Relaxed surfaces of CoTa3Se6 (P6322)

Miller indices refer to the conventional cell with roughly a = 6.0 Å, c = 12.7 Å. A slab's termination, or an adsorbate's site, needn't be the most stable one. Unless it was free, the lattice is the bulk crystal's, which may come from another functional.

A (0001) slab (4 Co, 24 Se and 12 Ta atoms), relaxed in r2SCAN:
40
Lattice="6.0218 0 0 0 10.429 0 0 0 27.559" pbc="T T F"
Co 0.036 6.955 7.941
Se 3.928 6.958 8.917
Se 4.022 0.013 8.957
Se 1.008 1.743 9.002
Se 4.019 3.461 8.956
Se 1.047 5.118 8.972
Se 1.052 8.79 8.967
Ta 5.975 0.025 10.643
Ta 3.047 1.731 10.636
Ta 3.076 5.204 10.63
Ta 5.999 6.954 10.624
Ta 3.071 8.711 10.642
Ta 5.962 3.446 10.654
Se 1.029 5.222 12.242
Se 0.998 8.692 12.244
Se 4.023 0.028 12.32
Se 1.025 1.72 12.286
Se 3.976 3.472 12.318
Se 4.036 6.927 12.284
Co 0.02 3.475 13.783
Co 2.991 8.69 13.777
Se 5.01 5.243 15.239
Se 5.056 8.687 15.242
Se 1.982 0.008 15.317
Se 4.996 1.713 15.276
Se 2.014 3.478 15.315
Se 1.986 6.935 15.274
Ta 3.033 1.739 16.936
Ta 5.962 3.497 16.918
Ta 3.058 5.24 16.917
Ta 5.986 6.946 16.924
Ta 3.071 8.662 16.906
Ta 5.957 10.419 16.93
Se 5.105 1.744 18.643
Se 1.959 3.576 18.593
Se 5.011 5.228 18.603
Se 2.003 6.958 18.557
Se 5.014 8.676 18.603
Se 1.964 10.333 18.588
Co 2.975 1.741 19.62

A (0001) slab (4 Co, 24 Se and 12 Ta atoms), relaxed in r2SCAN with the first 20 atoms held:
40
Lattice="6.0218 0 0 0 10.429 0 0 0 26.0497" pbc="T T F"
Ta 0.004 0 10.615
Ta 3.005 1.737 10.605
Ta 6.016 3.478 10.624
Ta 3.015 5.215 10.615
Ta 6.016 6.951 10.605
Ta 3.005 8.692 10.624
Se 4.027 0.019 12.267
Se 1.013 1.718 12.27
Se 3.989 3.473 12.269
Se 1.016 5.233 12.267
Se 4.024 6.933 12.27
Se 0.978 8.688 12.269
Co 0 3.484 13.78
Co 3.011 8.698 13.78
Se 1.995 0.019 15.292
Se 5.009 1.718 15.289
Se 2.033 3.473 15.29
Se 5.006 5.233 15.292
Se 1.998 6.933 15.289
Se 5.044 8.688 15.29
Co 3.009 1.737 7.938
Co 6.02 6.952 7.938
Se 0.895 1.742 8.917
Se 4.065 3.567 8.915
Se 1.054 5.123 8.916
Se 3.906 6.957 8.917
Se 1.054 8.782 8.915
Se 4.065 10.337 8.916
Ta 3.008 1.726 16.95
Ta 0.015 3.476 16.935
Ta 6.018 6.941 16.95
Ta 3.025 8.691 16.935
Ta 6.014 0.008 16.95
Ta 3.004 5.222 16.95
Se 5.019 1.745 18.598
Se 2.01 3.474 18.602
Se 5.018 5.206 18.598
Se 2.009 6.959 18.598
Se 5.021 8.688 18.602
Se 2.007 10.42 18.598
